Relaxed structures: Pcca BiGaO3(001) on P63mc GaN(11-20)

1 cell of BiGaO3(001) on 1 of GaN(11-20), with [010] along [0001]; the film is strained by +1.8% and +0.8% in the plane and −1.1% along its normal. The learned potential PET-MAD placed the film on the substrate, for up to three pairs of terminations. DFT then relaxed up to 6 Å on each side of the interface, with the rest of the substrate held and the rest of the film rigid, and the same atoms of each slab alone.

The interface (8 Bi, 32 Ga, 24 N and 24 O atoms), relaxed in r2SCAN+rVV10:
88
Lattice="5.1828 0 0 0 5.512 0 0 0 51.2" pbc="T T F"
N 3.25 0.934 6.634
N 0.658 4.575 6.634
Ga 5.057 0.725 6.862
Ga 2.465 4.783 6.86
N 0.642 1.835 8.221
Ga 2.592 1.857 8.182
N 3.233 3.675 8.221
Ga 5.181 3.653 8.182
N 3.223 0.927 9.81
Ga 5.177 0.911 9.838
N 0.632 4.583 9.81
Ga 2.586 4.6 9.838
N 0.639 1.837 11.405
Ga 2.591 1.837 11.405
Ga 0 3.675 11.405
N 3.23 3.675 11.405
Ga 0 0.919 12.996
N 3.23 0.919 12.996
N 0.639 4.593 12.996
Ga 2.591 4.593 12.996
N 0.639 1.837 14.587
Ga 2.591 1.837 14.587
Ga 0 3.675 14.587
N 3.23 3.675 14.587
Ga 0 0.919 16.178
N 3.23 0.919 16.178
N 0.639 4.593 16.178
Ga 2.591 4.593 16.178
N 0.639 1.837 17.77
Ga 2.591 1.837 17.77
Ga 0 3.675 17.77
N 3.23 3.675 17.77
N 0.64 4.601 19.344
N 3.23 0.916 19.364
Ga 5.182 0.921 19.356
Ga 2.59 4.591 19.359
N 0.64 1.849 20.941
N 3.227 3.667 20.946
Ga 5.177 3.682 20.919
Ga 2.593 1.831 20.956
Ga 0.007 0.935 22.53
N 0.638 4.621 22.484
N 3.238 0.889 22.553
Ga 2.581 4.57 22.556
Ga 5.127 3.713 24.026
Ga 2.618 1.817 24.127
N 0.668 1.908 24.1
N 3.22 3.628 24.117
O 0.522 4.82 25.441
Ga 0.063 1.114 25.741
O 3.371 1.051 25.756
Bi 2.433 4.253 26.348
O 1.039 2.251 26.919
O 0.983 5.119 28.052
O 3.429 3.363 28.375
Bi 2.157 1.507 28.56
Ga 4.972 4.114 28.99
O 0.667 2.582 29.836
O 4.348 5.383 30.207
Ga 5.102 1.352 31.065
Bi 2.511 4.11 31.361
O 1.326 0.517 31.935
O 3.7 2.191 31.936
O 1.325 3.275 32.987
O 3.7 4.952 32.981
Bi 2.51 1.354 33.559
Ga 5.102 4.113 33.854
O 4.378 2.735 34.901
O 0.648 5.489 34.902
Ga 5.104 1.356 35.947
Bi 2.514 4.108 36.246
O 3.7 0.517 36.816
O 1.324 2.193 36.82
O 3.703 3.272 37.868
O 1.327 4.948 37.866
Bi 2.515 1.355 38.439
Ga 5.107 4.109 38.737
O 4.357 5.502 39.749
O 0.619 2.755 39.814
Ga 0.036 1.255 40.799
Bi 2.566 4.145 41.161
O 1.596 0.537 41.455
O 4.029 2.154 41.93
O 3.993 4.904 42.665
O 1.549 3.252 42.895
Ga 4.936 3.398 43.209
Bi 2.781 1.288 43.543
O 4.242 2.409 44.551

The strained slab of Pcca BiGaO3(001) alone (8 Bi, 8 Ga and 24 O atoms), relaxed in r2SCAN+rVV10:
40
Lattice="5.1828 0 0 0 5.512 0 0 0 33.6" pbc="T T F"
O 0.774 5.156 7.166
Bi 2.252 4.051 8.166
Ga 0.09 0.638 8.505
O 3.473 0.484 8.814
O 1.03 2.149 9.041
O 0.999 4.914 9.784
O 3.431 3.29 10.237
Bi 2.457 1.395 10.545
Ga 4.986 4.011 10.906
O 0.66 2.733 11.94
O 4.401 5.505 11.889
Ga 5.097 1.349 12.964
Bi 2.506 4.106 13.26
O 1.32 0.513 13.833
O 3.694 2.188 13.834
O 1.32 3.272 14.886
O 3.695 4.948 14.88
Bi 2.505 1.35 15.457
Ga 5.097 4.11 15.753
O 4.373 2.731 16.8
O 0.643 5.486 16.8
Ga 5.099 1.353 17.846
Bi 2.509 4.105 18.144
O 3.695 0.514 18.715
O 1.319 2.19 18.719
O 3.698 3.268 19.767
O 1.322 4.945 19.765
Bi 2.51 1.352 20.338
Ga 5.102 4.105 20.636
O 4.352 5.498 21.648
O 0.614 2.751 21.713
Ga 0.03 1.252 22.697
Bi 2.561 4.141 23.06
O 1.591 0.534 23.354
O 4.023 2.15 23.828
O 3.988 4.901 24.564
O 1.544 3.248 24.794
Ga 4.931 3.395 25.108
Bi 2.776 1.284 25.442
O 4.237 2.405 26.45
